Relaxed structures from a DFT study of gaseous BMe2(O2CH); name: (formato)dimethylborane

They can include metastable forms and fragments. An ion may have rearranged or come apart. Learned potentials proposed many of the starting structures.

The neutral form of BMe2(O2CH) (1 B, 3 C, 7 H and 2 O atoms, singlet), relaxed in ωB97X-D3(BJ):
13
pbc="F F F"
B -0.015 0 0.015
C -1.424 -0.59 -0.385
H -1.684 -1.439 0.269
H -1.465 -0.943 -1.428
H -2.21 0.171 -0.255
C 0.294 0.569 1.454
H -0.391 1.4 1.694
H 1.325 0.941 1.561
H 0.135 -0.21 2.218
O 0.591 0.97 -1.165
C 1.415 0.026 -1.338
O 1.215 -0.937 -0.543
H 2.214 0.041 -2.096

The cation of BMe2(O2CH) (1 B, 3 C, 7 H and 2 O atoms, charge +1, doublet), relaxed in ωB97X-D3(BJ):
13
pbc="F F F"
B 0.137 0.001 -0.126
C -1.472 -0.375 -0.266
H -1.714 -1.292 0.282
H -1.431 -0.545 -1.365
H -2.131 0.462 -0.014
C 0.151 0.38 1.486
H -0.424 1.29 1.691
H 1.247 0.565 1.529
H -0.14 -0.462 2.122
O 0.763 0.986 -1.116
C 1.519 -0.007 -1.404
O 1.166 -0.994 -0.668
H 2.327 -0.011 -2.15

The anion of BMe2(O2CH) (1 B, 3 C, 7 H and 2 O atoms, charge -1, doublet), relaxed in ωB97X-D3(BJ):
13
pbc="F F F"
B -0.016 0.092 0.057
C 0.901 -0.85 -0.896
H 1.875 -0.376 -1.11
H 1.1 -1.831 -0.422
H 0.403 -1.049 -1.865
C -1.469 -0.526 0.425
H -1.376 -1.492 0.958
H -2.072 -0.711 -0.484
H -2.04 0.162 1.074
O -0.073 1.555 -0.44
C 0.567 1.856 0.732
O 0.761 0.62 1.286
H 1.44 2.55 0.685

The neutral form of BMe(O2CH) (1 B, 2 C, 4 H and 2 O atoms, doublet), relaxed in ωB97X-D3(BJ):
9
pbc="F F F"
B -0.09 -0.046 0.036
C 1.002 0.215 -1.032
H 0.721 -0.278 -1.969
H 1.104 1.282 -1.243
H 1.968 -0.186 -0.723
O -0.228 -1.035 1.028
C -1.439 -0.399 1.277
O -1.303 0.606 0.327
H -1.735 -0.159 2.297

The cation of BMe(O2CH) (1 B, 2 C, 4 H and 2 O atoms, charge +1, singlet), relaxed in ωB97X-D3(BJ):
9
pbc="F F F"
B 0 0.017 0.036
C 0.996 0.193 -1.074
H 0.65 -0.418 -1.923
H 1.043 1.229 -1.419
H 1.987 -0.173 -0.794
O -0.19 -0.934 1.165
C -1.246 -0.227 1.376
O -1.258 0.684 0.466
H -1.983 -0.372 2.168

The anion of BMe(O2CH) (1 B, 2 C, 4 H and 2 O atoms, charge -1, singlet), relaxed in ωB97X-D3(BJ):
9
pbc="F F F"
B -0.139 -0.054 0.08
C 0.987 0.199 -1.016
H 0.728 -0.306 -1.955
H 1.098 1.265 -1.24
H 1.957 -0.192 -0.692
O -0.237 -1.071 0.987
C -1.629 -0.489 1.278
O -1.294 0.643 0.295
H -1.472 0.005 2.263
